Relaxed structures: amorphous Hf55Ti30Y15 oxide

A learned potential made each cell by melting and quenching, and DFT then relaxed it at 0 K.

A cell of the glass, with its volume free (Hf19O67Ti10Y6), relaxed in r2SCAN+rVV10:
102
Lattice="10.8161 0 0 0 10.8161 0 0 0 10.8161" pbc="T T T"
Hf 7.097 9.363 0.021
Ti 3.783 4.271 0.244
O 3.626 2.326 0.433
O 10.401 1.219 0.456
Hf 1.489 2.312 0.597
O 4.396 6.081 0.645
O 7.783 2.398 0.683
O 5.949 0.206 0.78
O 7.951 5.869 0.854
O 10.501 3.702 0.998
Y 3.686 10.636 1.049
O 2.163 4.327 1.104
O 10.539 6.64 1.143
O 6.296 8.16 1.343
Hf 6.972 4.176 1.412
O 8.432 10.387 1.41
O 3.548 8.41 1.639
O 0.44 9.281 1.659
Hf 10.252 0.175 2.145
Hf 7.221 0.9 2.414
Ti 9.212 6.34 2.386
Hf 5.05 7.089 2.407
O 0.943 1.946 2.565
Y 1.655 7.579 2.632
O 6.268 2.749 2.827
O 5.982 5.311 2.842
O 8.491 4.514 2.869
O 9.137 1.865 2.965
Hf 10.441 3.595 3.004
O 3.245 6.103 3.172
O 8.899 7.855 3.167
O 2.783 10.724 3.154
O 5.489 0.244 3.496
O 10.64 5.68 3.526
O 3.417 2.586 3.7
O 5.477 8.342 3.986
O 0.038 0.189 4.124
O 8.087 10.717 4.078
Hf 3.224 4.527 4.322
Hf 1.815 1.329 4.354
O 1.298 3.85 4.432
Hf 7.105 4.352 4.456
O 2.585 8.419 4.531
Hf 4.075 9.75 4.481
Hf 5.164 1.941 4.556
Y 7.584 8.652 4.701
Hf 9.289 1.321 5.045
O 7.235 2.358 5.026
O 9.546 3.538 4.969
O 7.398 6.285 4.961
O 5.084 3.991 5.122
O 3.485 0.687 5.529
Hf 10.756 5.111 5.69
O 0.846 6.946 5.91
O 0.478 1.733 6.004
O 3.05 5.565 6.062
Hf 2.681 7.622 6.425
O 5.628 1.291 6.47
O 4.41 8.871 6.455
O 7.413 4.274 6.597
O 9.369 6.222 6.692
O 9.388 9.754 6.678
O 8.342 1.198 6.824
Ti 7.526 6.125 6.842
O 7.096 8.129 6.846
Ti 7.003 2.537 7.114
O 2.882 3.057 7.138
O 5.558 6.091 7.127
O 0.535 4.234 7.349
Y 10.484 8.066 7.391
Ti 4.025 1.491 7.488
Hf 4.06 4.761 7.642
O 1.732 8.875 7.632
Ti 0.992 2.491 7.65
Ti 5.494 7.928 7.698
O 2.15 0.855 7.975
Ti 9.131 0.063 8.109
O 5.247 3.12 8.057
O 3.642 6.996 8.265
O 10.222 1.533 8.499
O 7.712 2.533 8.838
O 7.433 6.346 8.764
O 4.572 0.685 8.924
Ti 1.835 10.297 9.079
O 10.754 9.732 9.221
O 10.407 6.893 9.258
O 7.793 10.595 9.274
O 3.103 4.776 9.445
O 5.635 8.416 9.493
O 0.912 3.027 9.631
O 9.412 4.586 9.707
O 3.241 9.451 9.91
Y 5.961 1.901 10.049
Ti 8.663 6.256 9.966
Hf 9.426 2.616 10.13
Y 0.762 5.196 10.252
Hf 3.676 7.545 10.255
O 8.712 8.182 10.573
O 1.737 7.303 10.682
Hf 10.714 8.369 10.748
O 1.885 0.425 10.755
O 5.65 3.945 10.79

A cell of the glass, with its volume free (Hf19O66Ti11Y4), relaxed in r2SCAN+rVV10:
100
Lattice="10.6677 0 0 0 10.6677 0 0 0 10.6677" pbc="T T T"
Hf 9.235 3.866 0.147
Hf 9.66 8.998 0.153
O 6.144 4.499 0.332
O 10.084 0.289 0.488
O 8.489 5.775 0.493
O 7.708 9.433 0.53
O 3.342 4.687 0.81
Ti 3.322 6.571 0.825
Hf 4.733 3.089 1.044
Y 7.784 0.931 1.129
Hf 1.184 1.168 1.072
O 3.069 1.915 1.248
O 0.282 4.862 1.278
O 5.617 1.305 1.545
O 4.858 9.313 1.537
Hf 6.818 6.036 1.563
O 8.423 3.034 1.851
O 2.074 10.23 1.993
O 4.87 6.704 2.072
O 2.022 7.069 2.077
O 10.106 8.468 2.105
Hf 4.017 0.315 2.446
O 7.117 7.902 2.648
O 0.487 1.925 2.694
O 5.201 3.746 2.884
Ti 0.878 5.557 2.866
Ti 5.358 8.261 3.107
Hf 1.432 8.716 3.24
O 8.076 10.663 3.205
O 7.329 5.276 3.315
O 2.033 4.382 3.436
Hf 8.803 8.832 3.637
Hf 8.317 3.603 3.815
O 5.498 10.192 3.777
O 10.144 4.575 3.894
O 3.793 1.656 3.987
O 3.194 8.986 4.079
Hf 0.824 2.966 4.314
O 0.691 6.953 4.259
Ti 4.94 2.972 4.44
O 10.64 9.616 4.384
O 6.68 2.094 4.459
Ti 6.815 0.266 4.756
O 8.611 7.205 4.932
O 5.55 7.854 4.864
O 9.53 2.327 5.083
O 1.273 1.29 5.367
O 4.731 4.568 5.407
O 8.307 9.878 5.548
Y 6.497 6.036 5.565
O 7.634 4.163 5.651
Ti 10.155 6.647 5.689
Hf 10.104 0.396 5.765
O 1.618 3.714 6.121
Y 4.071 8.937 6.229
O 6.025 10.562 6.43
O 9.664 5.12 6.784
O 4.2 6.657 6.838
O 3.828 2.601 6.867
O 10.553 7.797 6.924
Hf 3.39 4.647 6.959
Hf 1.946 1.795 7.248
Hf 8.417 3.145 7.158
O 8.615 1.062 7.257
O 1.681 5.889 7.347
O 0.454 0.153 7.423
O 3.199 0.17 7.389
Ti 0.503 4.464 7.633
O 6.499 2.863 7.695
Ti 7.716 9.831 7.699
O 10.453 2.684 7.767
O 7.86 8.066 7.767
O 6.518 5.858 7.865
O 2.511 8.492 7.905
Y 5.099 1.115 8.117
O 5.297 8.595 8.184
Ti 4.973 6.857 8.487
O 2.116 3.58 8.576
O 4.402 4.919 8.742
Hf 0.993 7.425 8.655
O 8.109 4.363 8.985
O 9.159 9.93 8.959
Ti 2.483 9.999 9.046
Hf 10.075 1.041 9.08
Ti 6.037 4.02 9.07
Hf 8.121 6.473 9.102
O 6.649 10.531 9.111
O 10.604 4.958 9.316
O 1.577 0.986 9.422
O 9.807 7.433 9.582
O 5.068 2.593 9.765
O 4.046 10.337 9.871
O 8.524 2.096 9.975
O 1.084 9.06 9.984
O 1.97 6.308 10.12
O 6.591 7.187 10.195
O 4.176 7.531 10.204
Hf 5.731 9.121 10.31
Hf 1.632 4.327 10.405
O 0.307 2.725 10.627

A cell of the glass, with its volume free (Hf19O67Ti10Y6), relaxed in r2SCAN+rVV10:
102
Lattice="10.8841 0 0 0 10.8841 0 0 0 10.8841" pbc="T T T"
O 4.571 8.507 0.126
Hf 9.397 2.364 0.211
Hf 0.133 8.427 0.277
O 0.648 1.559 0.387
O 7.228 6.2 0.363
O 5.598 0.02 0.481
O 3.839 5.835 0.515
Ti 7.424 10.377 0.841
O 5.437 3.283 1.005
Y 9.424 5.699 1.031
O 7.953 1.228 1.144
O 8.194 3.838 1.24
O 9.633 9.831 1.236
O 1.417 9.887 1.289
O 1.585 3.973 1.549
Y 3.678 10.092 1.523
O 3.587 1.806 1.673
Hf 3.721 4.162 1.688
O 0.32 6.925 1.658
Hf 0.198 0.388 2.126
O 10.123 2.305 2.142
Y 6.148 7.173 2.207
O 7.147 9.412 2.319
O 8.831 7.35 2.595
O 5.013 5.301 2.831
Y 7.987 2.623 3.118
O 4.555 8.453 3.119
O 10.164 4.911 3.156
Ti 8.939 9.094 3.164
O 1.407 1.38 3.41
Hf 0.687 3.383 3.354
O 9.695 0.055 3.514
Ti 10.711 6.815 3.456
O 4.266 10.882 3.51
O 2.813 3.754 3.632
Hf 3.512 1.833 3.774
O 10.794 8.663 3.766
O 5.386 2.799 4.149
O 6.785 6.64 4.19
O 1.392 6.623 4.373
O 9.707 2.679 4.528
Ti 4.772 9.457 4.624
O 7.571 1.179 4.743
Hf 5.564 5.085 4.77
O 8.352 9.167 4.875
O 7.617 4.251 5.063
O 9.524 6.428 5.174
O 0.706 4.154 5.306
Ti 9.592 4.499 5.296
Hf 9.419 0.601 5.395
O 3.876 6.067 5.592
Y 1.187 8.601 5.629
O 2.936 1.49 5.694
O 5.897 8.558 5.809
O 3.358 9.1 5.772
Hf 6.136 1.947 5.868
Ti 2.077 5.599 5.875
Hf 7.767 7.465 5.885
O 5.212 0.221 6.017
O 10.478 9.875 6.422
O 6.172 6.185 6.539
O 10.666 1.707 6.629
O 5.413 3.825 6.557
O 1.698 6.971 6.912
Hf 1.69 2.365 7.001
O 9.413 4.099 7.061
Hf 4.527 7.564 7.062
O 2.377 4.243 7.171
O 8.544 0.396 7.27
O 7.421 2.529 7.287
Hf 7.293 4.599 7.379
Hf 3.788 0.121 7.451
O 8.365 6.316 7.635
O 1.751 0.188 7.674
O 8.437 8.64 7.789
Hf 9.245 2.226 8.02
Ti 9.573 9.93 8.022
O 3.538 2.009 8.178
Y 4.187 4.181 8.404
O 3.9 9.131 8.353
O 6.002 8.009 8.549
O 3.833 6.366 8.591
O 5.328 0.291 8.875
O 0.93 2.416 8.943
O 6.432 5.356 9.039
Hf 7.717 7.215 9.33
O 5.696 2.931 9.442
O 0.04 9.592 9.398
Hf 1.169 0.39 9.571
O 9.681 0.951 9.559
O 8.346 3.347 9.585
Ti 5.451 9.504 9.587
Ti 3.485 7.144 10.231
O 3.008 0.26 10.318
O 9.532 7.297 10.346
O 7.328 9.23 10.256
O 3.154 3.45 10.42
O 1.826 7.68 10.369
Hf 4.516 1.713 10.501
Ti 1.31 3.277 10.736
O 10.579 4.103 10.707
Hf 6.756 4.171 10.68

A cell of the glass, with its volume free (Hf19O66Ti11Y4), relaxed in r2SCAN+rVV10:
100
Lattice="10.6465 0 0 0 10.6465 0 0 0 10.6465" pbc="T T T"
Ti 2.569 7.778 0.094
O 5.975 7.403 0.221
O 8.064 4.807 0.323
O 2.632 3.408 0.417
O 5.824 10.559 0.394
O 4.896 4.691 0.463
Hf 10.116 9.305 0.653
O 10.52 5.543 0.788
O 3.609 9.144 0.853
Ti 9.539 3.801 1.009
O 3.123 1.053 1.08
O 6.072 2.598 1.162
Hf 7.309 0.97 1.323
O 8.395 9.938 1.299
Hf 1.791 5.008 1.433
O 1.334 8.663 1.409
O 0.505 0.437 1.456
O 3.266 6.527 1.473
Ti 9.01 6.56 1.497
Hf 4.177 2.735 1.71
Ti 5.414 6.289 1.71
O 8.917 2.275 1.941
Ti 2.256 10.351 1.968
O 7.297 6.85 2.166
O 9.658 7.956 2.328
O 0.48 3.605 2.394
O 3.154 4.041 2.877
O 5.981 4.904 2.878
O 9.077 5.114 2.992
O 6.664 0.387 3.148
O 1.358 6.157 3.078
O 4.818 7.438 3.058
Hf 10.549 1.722 3.175
Ti 2.989 7.561 3.156
Y 7.773 8.953 3.368
O 1.76 0.959 3.509
O 2.841 9.43 3.533
O 4.635 2.02 3.618
O 9.319 0.305 3.722
Ti 7.41 5.469 3.853
Hf 0.328 4.866 4.206
O 7.51 7.082 4.623
Hf 3.703 3.438 4.757
O 2.722 7.242 4.858
Hf 6.038 0.958 4.991
O 10.539 2.975 4.955
O 9.319 8.899 5.125
Hf 2.408 10.591 5.207
O 4.706 5.112 5.306
O 2.071 4.606 5.407
O 6.814 9.722 5.384
Ti 9.181 0.07 5.544
O 7.408 4.588 5.604
O 9.801 5.704 5.551
O 7.887 1.496 5.764
O 4.351 10.593 5.813
O 2.648 1.946 5.862
O 0.359 0.41 5.959
O 5.171 2.665 6.146
Ti 3.196 6.08 6.157
Hf 8.821 7.331 6.249
O 4.358 7.744 6.81
O 2.018 9.344 6.763
Hf 9.06 4.128 6.902
Hf 1.034 2.578 7.015
Hf 5.836 4.41 6.982
Hf 5.823 9.192 7.086
O 7.079 7.505 7.213
O 8.929 10.29 7.435
O 6.173 0.583 7.539
O 0.319 4.418 7.535
O 2.063 6.696 7.48
O 9.729 2.251 7.562
O 3.989 5.035 7.594
O 10.207 7.976 7.58
Y 4.033 1.361 7.802
O 7.41 3.351 7.949
Hf 0.278 9.86 7.9
Ti 3.01 8.276 7.954
Hf 7.958 1.308 8.085
O 8.764 5.8 8.056
O 1.61 0.85 8.209
O 2.401 3.073 8.512
O 4.197 9.826 8.565
Y 0.236 6.257 8.814
O 6.201 5.375 8.878
O 4.978 2.982 9.022
O 6.603 8.934 9.014
Hf 7.328 7.013 9.235
O 1.444 8.487 9.349
Hf 3.553 4.497 9.448
O 3.885 7.536 9.508
O 10.314 10.502 9.712
O 7.7 1.821 10.022
Hf 6.611 3.644 10.085
O 2.042 5.796 10.13
Y 1.304 1.666 10.233
Ti 5.166 9.15 10.248
O 10.394 3.117 10.319
O 9.082 7.548 10.388

A cell of the glass, with its volume free (Hf19O67Ti10Y6), relaxed in r2SCAN+rVV10:
102
Lattice="10.6951 0 0 0 10.6951 0 0 0 10.6951" pbc="T T T"
O 6.8 4.22 0.207
Y 3.754 9.594 0.206
Ti 6.771 2.084 0.295
O 8.009 6.411 0.376
O 8.749 2.575 0.596
O 4.042 7.228 0.798
O 7.413 0.374 0.858
O 3.206 1.228 0.885
Hf 0.974 4.198 0.874
Ti 8.551 4.695 0.885
O 1.539 6.368 1.012
Hf 6.017 6.663 0.993
O 6.312 8.698 0.99
Hf 10.159 1.3 1.54
O 5.566 2.465 1.519
Ti 0.623 8.064 1.494
O 2.199 8.891 1.576
O 0.035 10.116 1.948
O 4.888 5.131 2.01
O 10.123 4.913 2.109
Ti 3.17 6.105 2.081
Ti 4.339 1.312 2.273
O 0.978 2.463 2.265
O 4.633 10.178 2.373
O 2.359 4.475 2.516
Hf 6.847 9.998 2.575
O 7.728 4.553 2.689
O 8.312 8.629 2.914
O 8.616 0.507 2.963
O 6.454 6.786 3.01
O 0.362 7.925 3.304
O 9.488 2.723 3.412
Ti 6.042 4.916 3.428
O 6.21 1.08 3.552
O 3.372 6.855 3.679
Hf 9.878 9.741 3.749
O 3.471 1.739 3.833
Ti 9.54 4.529 3.843
Y 2.51 8.962 3.872
Hf 1.968 3.103 3.961
Hf 7.958 1.875 4.452
O 6.127 3.358 4.506
Hf 7.532 7.596 4.532
O 6.481 9.475 4.564
O 0.974 10.366 4.574
O 8.843 6.074 4.694
O 0.501 4.646 4.849
O 5.354 5.639 5.065
Hf 5.19 0.38 5.239
O 9.415 0.491 5.316
O 9.27 8.575 5.329
O 3.131 4.198 5.397
O 8.588 3.637 5.503
O 3.696 9.832 5.471
O 1.056 2.254 5.619
O 1.986 7.643 5.603
Hf 3.392 6.261 5.855
Y 10.661 6.987 5.907
Ti 5.052 3.826 5.99
Ti 0.534 0.567 6.137
O 7.081 1.059 6.143
O 4.632 2.039 6.4
O 7.038 7.841 6.479
Y 8.26 9.849 6.826
Hf 0.935 3.96 6.919
O 6.572 3.527 7.142
O 1.622 10.116 7.102
Ti 8.523 4.189 7.198
O 4.179 7.596 7.235
O 5.35 10.406 7.258
O 9.955 5.416 7.37
O 1.967 5.668 7.364
O 4.717 5.176 7.478
Hf 3.491 9.532 7.602
O 10.141 0.391 7.759
O 9.874 3.035 7.756
O 10.112 8.017 7.891
Hf 6.019 1.507 7.973
O 1.956 2.758 8.027
Hf 6.048 7.301 8.066
O 7.58 5.621 8.289
O 7.805 0.298 8.655
Hf 6.007 4.361 9.003
O 7.717 8.183 9.038
O 3.035 0.256 9.143
O 7.47 2.66 9.114
O 4.711 2.831 9.119
Y 0.518 9.535 9.05
Hf 9.405 1.701 9.219
O 2.481 8.418 9.216
O 5.212 8.862 9.229
Y 3.039 6.287 9.336
Hf 9.275 6.749 9.272
Hf 2.776 2.227 9.71
O 5.362 6.154 9.717
O 5.67 0.735 9.941
Hf 6.9 9.771 10.022
O 9.983 4.98 10.282
O 10.029 0.25 10.401
O 0.617 2.44 10.444
O 2.621 4.303 10.368
O 10.356 7.967 10.546

A cell of the glass, with its volume free (Hf19O67Ti10Y6), relaxed in r2SCAN+rVV10:
102
Lattice="10.7201 0 0 0 10.7201 0 0 0 10.7201" pbc="T T T"
Ti 2.541 3.143 0.289
Hf 2.981 10.515 0.387
O 9.748 2.564 0.637
O 1.189 6.47 0.752
Hf 8.939 9.142 0.762
O 6.653 2.515 1.029
Hf 7.066 6.9 0.981
O 4.18 3.638 1.136
O 6.797 8.954 1.125
O 2.928 8.571 1.162
O 9.159 7.011 1.324
Hf 10.481 0.859 1.357
O 4.674 0.302 1.602
O 8.258 0.355 1.569
O 1.501 2.482 1.625
Hf 8.327 3.566 1.704
Ti 5.045 5.071 1.941
O 5.076 6.913 1.876
O 6.976 5.059 2.009
Hf 2.259 7.016 2.327
O 10.221 9.643 2.261
O 1.777 0.048 2.393
Hf 5.177 2.078 2.465
Y 4.986 8.985 2.571
O 9.762 4.559 2.745
O 3.19 5.34 2.888
O 7.595 7.278 3.099
O 10.365 1.539 3.29
O 0.542 7.399 3.312
Ti 1.71 1.711 3.404
Hf 9.496 6.443 3.394
O 3.44 2.245 3.535
O 5.285 3.986 3.499
O 8.06 2.809 3.643
Y 8.269 0.132 3.723
O 2.809 8.477 3.81
Hf 0.948 9.491 3.877
O 5.974 1.437 4.149
O 6.362 9.445 4.153
O 1.325 3.257 4.457
Hf 9.914 3.267 4.568
Hf 3.24 4.136 4.562
O 4.792 7.102 4.758
O 9.842 9.596 4.79
O 1.68 0.479 4.938
Hf 6.735 7.402 4.895
Hf 6.604 3.333 5.169
O 10.073 5.163 5.168
O 7.096 5.373 5.303
O 8.898 7.246 5.289
O 2.386 5.611 5.62
O 7.915 0.46 5.777
Hf 3.133 7.527 5.766
O 4.672 3.702 5.933
O 1.07 8.341 5.914
O 10.316 1.766 5.965
Y 5.874 10.637 6.065
O 8.481 3.333 6.186
Ti 9.993 8.526 6.275
O 6.925 8.543 6.539
Ti 1.298 1.459 6.587
Hf 8.702 5.474 6.691
O 4.049 9.167 6.686
O 6.348 2.147 6.836
O 2.368 2.869 6.982
O 4.172 0.912 7.308
Hf 8.701 1.326 7.31
O 3.654 6.687 7.548
O 9.706 9.927 7.495
O 1.749 0.015 7.628
Ti 4.686 2.67 7.629
O 9.059 7.325 7.729
Y 2.137 4.961 7.84
O 7.07 5.108 8.02
O 10.057 4.743 8.138
Ti 3.52 10.122 8.12
Ti 7.397 8.531 8.304
O 10.622 1.6 8.37
O 7.176 10.393 8.417
O 4.293 4.345 8.565
O 1.147 6.744 8.72
O 5.83 7.768 8.823
Ti 4.805 6.246 8.916
O 8.214 2.463 8.967
Hf 0.294 10.182 9.085
O 5.622 2.294 9.239
O 2.287 9.285 9.434
Hf 10.097 3.215 9.467
Hf 6.795 3.932 9.535
O 4.535 10.282 9.713
O 1.333 3.884 9.793
Y 9.871 6.479 9.797
O 8.067 7.803 10.021
O 3.499 6.513 10.136
Ti 1.954 7.509 10.123
O 10.687 8.516 10.248
O 9.365 10.666 10.223
O 3.172 1.715 10.285
Y 6.528 0.567 10.383
O 8.576 4.602 10.512
O 5.911 5.521 10.548
O 1.102 0.433 10.658
